Computed properties of Ru2ZrN (Cmmm)

Ru2ZrN was derived from Hf2ZrN (Cmmm; itself a constructed crystal) by replacing Hf by Ru.

We optimised the atoms and lattice with plane-wave r2SCAN in our DFT code, keeping the symmetry. For comparison we relaxed it with the hybrid HSE06 (our DFT code), PBEsol (our DFT code) and the machine-learned potential MACE-MPA-0.

Computing times, on virtual CPUs of a shared Intel Xeon server
Method | k-points | One run
r2SCAN (our DFT code) | 8×8×11 | 65 s on 1 CPU
r2SCAN (VASP) | 8×8×11 | not given
PBEsol (our DFT code) | 8×8×11 | 58 s on 1 CPU
LAK (VASP) | 8×8×11 | not given
rMS-RPBEl (VASP) | 8×8×11 | not given
HSE06 (our DFT code) | 7×7×9 | 4.1 min on 2 CPUs
HISS (our DFT code) | 7×7×9 | 4.3 min on 2 CPUs
MACE-MPA-0 | n/a | 1.1 s on 1 CPU
PBEsol+DMFT (w2dynamics) | 14×12×12 | not given
One run is the wall time to compute the 4-atom cell from scratch, at fixed geometry with those k-points, plus any analysis of its bands, orbitals and charges, which differs between methods. DMFT's k-points and times are for primitive cells, which can have fewer atoms, and one run covers its bands and all the iterations of its loop.

HSE06 tends to make a metal's bands too wide and its moments too large, so a GGA is often nearer to measurement. The density of states is a broadened average over interpolated bands, and can be 20% or more from the value at the Fermi level itself. A review of the runs doubts the highest phonon at Γ from HISS (our DFT code), as the k-mesh, or the interpolation on it, may be too coarse.

The crystal is orthorhombic (Cmmm). Its primitive cell in fractional coordinates:
a, b, c = 4.509, 4.509, 3.202 Å; α, β, γ = 90°, 90°, 120.73°
N 0 0 0.5
Zr 0.5 0.5 0.5
Ru 0.8376 0.1624 0
Ru 0.1624 0.8376 0

Formation energy (eV/atom): r2SCAN gives −0.267, HSE06 gives −0.233, PBEsol gives −0.289, MACE-MPA-0 gives −0.291
Volume per atom (Å³): r2SCAN gives 13.99, HSE06 gives 13.74, PBEsol gives 13.68, MACE-MPA-0 gives 13.70
Bulk modulus (GPa): HSE06 gives 244, PBEsol gives 241, MACE-MPA-0 gives 190
Density of states at E_F (states/eV per atom): r2SCAN gives 0.63, HSE06 gives 0.49, PBEsol gives 0.65
Shear modulus (GPa): PBEsol gives 87, MACE-MPA-0 gives 78
Debye temperature from elasticity (K): PBEsol gives 427, MACE-MPA-0 gives 403
Highest phonon at Γ (cm⁻¹): r2SCAN gives 502, PBEsol gives 535, MACE-MPA-0 gives 393

It has no band gap in r2SCAN, and the states at the Fermi level are mainly Ru d and Zr d. It has none in HSE06 or HISS either. Dynamical mean-field theory (PBEsol+DMFT in w2dynamics; U = 4.8 eV and J = 0.62 eV on Ru d; a static U of 6 eV on N p) describes the paramagnet at 600 K. Such results depend on U and J, and some true Mott insulators stay metals. The paramagnet is a Fermi liquid. It has a mass enhancement of 1.1 and no large unscreened d moment.

At 0 K, r2SCAN finds no imaginary vibration at the zone centre, though the hybrid HISS in our DFT code finds it unstable, with imaginary vibration at the zone centre (down to 73i cm⁻¹).